Relaxed surfaces of BaNbTcO7 (R-3)

Miller indices refer to the conventional cell with roughly a = 5.4 Å, c = 36.5 Å. A slab's termination, or an adsorbate's site, needn't be the most stable one. Unless it was free, the lattice is the bulk crystal's, which may come from another functional.

A (0001) slab (2 Ba, 2 Nb, 14 O and 2 Tc atoms), relaxed in r2SCAN:
20
Lattice="5.4176 0 0 -2.7088 4.6918 0 0 0 28.8238" pbc="T T F"
O 0 0 7.552
Tc 0 0 9.227
O 3.806 0.06 9.844
O 0.858 1.366 9.844
O 3.463 3.266 9.844
Ba 0 3.128 11.619
O 1.61 0.313 13.287
O 4.341 1.237 13.287
O 2.175 3.141 13.287
Nb 2.709 1.564 14.226
Nb 0 0 14.598
O 3.785 0.327 15.537
O 1.099 1.25 15.537
O 3.242 3.115 15.537
Ba 0 3.128 17.204
O 1.851 0.198 18.979
O 4.32 1.504 18.979
O 1.955 2.989 18.979
Tc 2.709 1.564 19.597
O 2.709 1.564 21.272

A (10-14) slab (6 Ba, 6 Nb, 42 O and 6 Tc atoms), relaxed in r2SCAN with the first 24 atoms held:
60
Lattice="5.4176 0 0 0 13.672 0 0 0 28.7491" pbc="T T F"
O 1.355 2.478 12.072
O 4.044 2.493 12.1
O 1.374 11.971 12.477
O 4.062 11.985 12.505
O 4.825 6.246 12.786
Tc 0 2.264 13.086
O 3.775 9.05 13.409
Ba 2.709 4.71 13.586
Nb 0 7.765 13.773
O 0 0.726 13.878
O 0.018 3.567 14.188
O 1.05 9.52 14.322
O 1.659 7.091 14.427
O 2.69 13.043 14.561
O 2.709 2.212 14.872
Nb 2.709 8.845 14.976
Ba 0 11.9 15.163
O 4.352 7.561 15.34
Tc 2.709 0.675 15.663
O 3.302 10.364 15.964
O 4.064 4.625 16.244
O 1.335 4.64 16.272
O 4.083 0.445 16.649
O 1.353 0.46 16.677
O 3.341 13.118 7.084
O 0.956 0.396 8.151
Tc 2.577 13.617 8.496
O 2.162 4.429 8.601
O 3.325 1.379 9.117
O 1.188 7.048 9.4
Ba 0.233 2.736 9.511
O 2.622 12.338 9.665
Nb 2.635 5.684 9.765
O 3.778 7.484 10.124
O 4.409 5.043 10.269
O 5.384 11.019 10.287
Nb 5.386 6.775 10.803
O 0.013 0.17 10.858
Ba 2.68 9.812 11.049
O 1.601 5.345 11.27
Tc 0 12.249 11.492
O 0.568 8.283 11.842
O 2.141 8.328 16.907
Tc 2.709 4.361 17.257
O 1.108 11.266 17.479
Ba 0.029 6.799 17.7
O 2.696 2.768 17.891
Nb 2.74 9.836 17.946
O 2.743 5.591 18.462
O 3.717 11.567 18.481
O 4.348 9.127 18.625
Nb 0.074 10.926 18.984
O 0.087 4.272 19.084
Ba 2.476 0.202 19.238
O 1.52 9.562 19.349
O 4.801 1.56 19.632
O 0.547 12.181 20.148
Tc 0.132 2.993 20.253
O 1.753 2.542 20.598
O 4.785 3.493 21.665

A (01-12) slab (6 Ba, 6 Nb, 42 O and 6 Tc atoms), relaxed in r2SCAN with the first 20 atoms held:
60
Lattice="5.4176 0 0 0 12.5528 0 0 0 28.8634" pbc="T T F"
O 3.302 1.067 12.444
Ba 0 2.746 12.866
O 2.69 4 13.177
O 1.355 7.976 13.382
O 4.044 7.968 13.413
O 0 5.467 13.566
Nb 2.709 11.965 13.623
O 4.368 11.026 13.664
Tc 0 7.142 13.997
O 1.066 0.614 14.205
O 1.643 10.77 14.658
Tc 2.709 4.242 14.866
O 3.759 0.358 15.2
Nb 0 11.972 15.24
O 2.709 5.917 15.297
O 1.353 3.407 15.481
O 4.083 3.415 15.45
O 0.018 7.383 15.687
Ba 2.709 8.637 15.997
O 4.825 10.317 16.42
O 3.171 8.849 7.402
O 0.623 2.031 7.893
Ba 2.495 3.812 8.623
O 5.155 5.242 8.554
O 0.724 8.877 8.72
O 2.381 6.581 8.84
Tc 2.342 8.322 8.767
Nb 0.225 1.038 9.323
O 1.652 12.256 9.329
O 3.856 1.856 9.726
O 4.461 12.019 10.145
O 3.03 8.985 10.207
Tc 5.219 5.5 10.257
Nb 2.89 0.37 10.664
O 1.234 1.827 10.674
O 1.163 4.645 10.847
O 5.265 7.132 10.761
O 3.856 4.698 10.894
Ba 0.018 9.821 11.326
O 2.157 11.435 11.873
O 0.552 12.502 16.99
Ba 2.69 1.563 17.538
O 1.546 6.739 18.016
O 4.27 6.686 17.969
O 2.861 4.252 18.102
O 1.475 9.557 18.19
Nb 5.236 11.013 18.2
Tc 2.907 5.884 18.607
O 5.096 2.399 18.656
O 3.665 11.918 18.718
O 4.27 9.528 19.138
Nb 2.484 10.346 19.54
O 1.057 11.681 19.534
O 0.328 4.803 20.024
O 1.985 2.507 20.144
Tc 0.366 3.062 20.096
Ba 0.213 7.572 20.24
O 2.972 6.142 20.309
O 2.086 9.353 20.97
O 4.955 2.535 21.462

A (10-17) slab (6 Ba, 6 Nb, 42 O and 6 Tc atoms), relaxed in r2SCAN with the first 20 atoms held:
60
Lattice="5.4176 0 0 -2.7088 16.3596 0 0 0 25.6774" pbc="T T F"
O 0 9.687 11.386
O 1.066 2.705 11.715
O -0.018 6.86 11.811
O -0.593 16.195 11.827
O -1.374 12.391 12.122
O 1.355 12.37 12.098
Nb 2.709 1.556 12.395
O 3.759 3.392 12.478
Tc 0 8.402 12.544
Ba 2.709 5.908 12.684
Ba 2.709 14.914 12.993
Tc 0 12.421 13.134
O 4.368 1.07 13.199
Nb 0 2.907 13.283
O 1.374 8.431 13.556
O -1.355 8.453 13.579
O 0.593 4.628 13.85
O 0.018 13.962 13.866
O 1.643 1.758 13.962
O 0 11.136 14.291
O 1.795 3.804 7.613
O 2.158 6.582 7.771
O 3.878 8.799 8.205
O 2.203 13.344 8.222
O 1.273 16.099 8.379
Tc 2.519 5.103 8.485
O 4.224 4.847 8.557
O 1.182 9.394 8.668
O 1.159 0.231 8.859
Nb 2.702 14.82 9.058
Ba 0.064 2.602 9.298
Tc 2.735 9.208 9.37
Ba 0.277 11.858 9.57
O -0.96 14.329 9.743
Nb 0.033 16.131 9.785
O 3.106 10.808 9.935
O 1.871 5.016 10.083
O 3.23 1.553 10.377
O 1.637 14.917 10.596
O 2.728 8.06 10.672
O 2.689 12.762 15.005
O 3.781 5.905 15.081
O 4.897 2.91 15.301
O -1.871 15.807 15.594
O 2.312 10.015 15.742
Nb -0.033 4.692 15.892
O 0.96 6.494 15.934
Ba -0.277 8.964 16.107
Tc 2.683 11.614 16.308
Ba 2.645 1.861 16.379
Nb 2.716 6.002 16.619
O 1.55 4.232 16.819
O -1.182 11.429 17.009
O 1.194 15.975 17.12
Tc -2.519 15.719 17.192
O 4.144 4.723 17.298
O 3.214 7.478 17.456
O 1.54 12.023 17.473
O -2.158 14.24 17.907
O 0.914 0.659 18.065

A (11-20) slab (8 Ba, 8 Nb, 56 O and 8 Tc atoms), relaxed in r2SCAN with the first 32 atoms held:
80
Lattice="9.3836 0 0 3.1279 12.1569 0 0 0 27.244" pbc="T T F"
O 3.137 11.053 11.675
O 9.395 4.128 12.249
Nb 1.564 0.205 12.268
Ba 4.692 2.836 12.268
Tc 7.82 4.783 12.268
O 4.692 5.645 12.268
O 7.82 6.512 12.268
Tc 4.692 7.374 12.268
O 3.116 8.029 12.286
Ba 7.82 9.321 12.268
Nb 10.947 11.952 12.268
O 9.374 1.104 12.861
O 2.864 1.104 13.334
O 6.529 1.104 13.318
O 2.324 4.128 13.621
O 7.048 4.128 13.641
O 5.496 8.029 13.623
O 10.156 8.029 13.603
O 4.956 11.053 13.911
O 10.674 11.053 13.926
O 7.829 11.053 14.384
Nb 6.256 0.205 14.976
Ba 9.384 2.836 14.976
O 4.704 4.128 14.958
Tc 3.128 4.783 14.976
O 9.384 5.645 14.976
O 3.128 6.512 14.976
Tc 9.384 7.374 14.976
O 7.808 8.029 14.995
Ba 3.128 9.321 14.976
Nb 6.256 11.952 14.976
O 4.683 1.104 15.569
O 10.412 7.613 7.869
O 2.182 4.145 8.053
O 10.38 11.212 8.431
O 7.72 7.48 8.567
O 4.983 10.903 8.64
O 4.774 4.246 9.097
Tc 9.29 7.142 9.069
Tc 3.168 4.724 9.325
O 4.576 0.777 9.4
O 9.398 5.445 9.451
O 3.097 6.439 9.501
Ba 2.847 9.339 9.51
O 7.792 10.439 9.676
Nb 6.239 11.571 9.705
Nb 9.284 11.803 9.677
Ba 9.507 2.814 9.854
O 9.691 8.083 10.463
O 1.913 0.978 10.564
O 7.324 0.936 10.655
O 2.584 3.912 10.748
O 7.037 4.112 10.896
O 5.472 7.977 10.871
O 9.77 10.772 11.317
O 5.89 10.927 11.457
O 1.93 1.229 15.787
O 7.434 1.385 15.927
O 10.166 8.045 16.348
O 2.347 4.18 16.373
O 5.236 8.245 16.496
O 9.879 11.221 16.589
O 5.906 11.179 16.68
O 7.513 4.074 16.781
Ba 7.696 9.343 17.39
Nb 1.581 0.586 17.539
Nb 7.919 0.354 17.567
O 9.411 1.718 17.568
Ba 4.973 2.818 17.734
O 4.723 5.718 17.743
O 7.805 6.712 17.793
O 3.244 11.38 17.844
Tc 4.651 7.433 17.919
O 3.045 7.911 18.147
Tc 7.913 5.015 18.175
O 2.837 1.254 18.604
O 9.483 4.677 18.677
O 6.823 0.944 18.813
O 5.637 8.012 19.191
O 6.791 4.544 19.375
